Relaxed structures: Ge0.875Sn0.125/Si0.875Sn0.125 on Si0.25Ge0.75(001)

Each layer is strained to the substrate's lattice, and an alloy is one quasirandom cell.

A superlattice of the two layers (Ge43Si43Sn10), relaxed in r2SCAN:
96
Lattice="7.9139 0 0 0 7.9139 0 0 0 34.3085" pbc="T T T"
Ge 7.889 3.981 0.659
Ge 7.897 7.891 0.688
Ge 3.981 4.084 0.786
Ge 3.974 7.79 0.815
Ge 1.942 4.004 2.116
Ge 5.973 3.997 2.199
Ge 1.943 7.866 2.17
Ge 5.974 7.87 2.212
Ge 1.9 2.005 3.488
Ge 6.019 1.979 3.584
Ge 1.956 5.904 3.648
Ge 5.959 5.93 3.708
Ge 0.052 2.002 5.059
Sn 3.913 1.995 5.078
Ge 0.026 5.913 5.121
Ge 3.933 5.903 5.123
Ge 0.104 0.005 6.48
Ge 0.028 3.954 6.574
Ge 3.832 7.835 6.588
Ge 3.94 4.016 6.682
Sn 5.959 0.053 8.011
Ge 5.974 3.929 8.03
Ge 1.949 3.985 8.111
Ge 1.932 7.877 8.097
Ge 1.901 1.973 9.499
Ge 6.03 2.074 9.575
Ge 1.954 5.931 9.623
Sn 5.933 5.866 9.714
Ge 0.03 2 11.076
Sn 3.943 1.994 11.081
Ge 0.104 5.921 11.184
Ge 3.833 5.917 11.203
Ge 0.025 0.008 12.552
Ge 0.048 3.952 12.59
Ge 3.91 4.007 12.696
Ge 3.932 7.858 12.658
Ge 5.967 3.983 14.026
Ge 5.967 7.883 14.015
Ge 1.946 3.958 14.12
Ge 1.946 7.911 14.074
Ge 6.023 1.97 15.415
Ge 1.89 1.965 15.501
Ge 1.964 5.945 15.547
Ge 5.95 5.939 15.506
Sn 3.983 1.966 16.993
Ge 7.888 1.965 16.993
Ge 3.974 5.942 16.983
Ge 7.897 5.94 16.962
Si 7.892 3.986 18.346
Si 7.9 7.874 18.374
Si 3.983 4.05 18.454
Si 3.974 7.813 18.482
Si 1.948 3.997 19.677
Si 1.948 7.86 19.734
Si 5.972 3.991 19.77
Si 5.972 7.869 19.781
Si 1.866 2.001 20.937
Si 6.056 1.974 21.052
Si 1.965 5.894 21.113
Si 5.954 5.927 21.181
Si 0.064 1.996 22.437
Sn 3.906 1.993 22.447
Si 0.032 5.909 22.48
Si 3.929 5.898 22.506
Si 0.144 7.906 23.74
Si 0.036 3.959 23.846
Si 3.805 7.804 23.877
Si 3.939 4.039 23.981
Sn 5.972 0.07 25.19
Si 5.983 3.901 25.196
Si 1.946 3.988 25.301
Si 1.93 7.874 25.292
Si 1.869 1.978 26.581
Si 6.064 2.108 26.678
Si 1.95 5.93 26.722
Sn 5.942 5.832 26.837
Si 0.038 2.012 28.089
Sn 3.938 2.005 28.094
Si 0.142 5.925 28.21
Si 3.803 5.92 28.226
Si 0.031 0.009 29.463
Si 0.06 3.966 29.509
Si 3.904 4.047 29.638
Si 3.928 7.833 29.591
Si 5.975 3.996 30.844
Si 5.974 7.882 30.829
Si 1.94 0 30.897
Si 1.942 3.965 30.954
Si 6.049 1.976 32.117
Si 1.865 1.968 32.215
Si 5.959 5.945 32.237
Si 1.956 5.952 32.283
Sn 3.984 1.97 33.621
Si 7.887 1.97 33.602
Si 3.973 5.949 33.602
Si 7.899 5.947 33.596
